Relaxed crystal structures

Cu2SiO3 (Cmc21), relaxed in HSE06:
{"group": "Cmc2_1", "cell": {"a": 10.556, "b": 5.546, "c": 5.188}, "sites": [["Cu", "8b", 0.2336, 0.0822, 0], ["Si", "4a", 0, 0.3391, 0.5435], ["O", "4a", 0, 0.434, 0.842], ["O", "8b", 0.1303, 0.1923, 0.4962]]}

Mg2Si2AsP3 (C2), relaxed in HSE06:
{"group": "C2", "cell": {"a": 11.762, "b": 5.748, "c": 5.787, "beta": 118.86}, "sites": [["Mg", "4c", 0.1292, 0, 0.8722], ["Si", "4c", 0.127, 0.5125, 0.3822], ["As", "2a", 0, 0.2945, 0], ["P", "2b", 0, 0.7173, 0.5], ["P", "4c", 0.2502, 0.26, 0.7059]]}

Zn2Si2AsP3 (C2), relaxed in HSE06:
{"group": "C2", "cell": {"a": 11.872, "b": 5.448, "c": 5.47, "beta": 117.07}, "sites": [["Zn", "4c", 0.1286, 0, 0.8703], ["Si", "4c", 0.1269, 0.5133, 0.3823], ["As", "2a", 0, 0.2723, 0], ["P", "2b", 0, 0.7395, 0.5], ["P", "4c", 0.2502, 0.2596, 0.729]]}
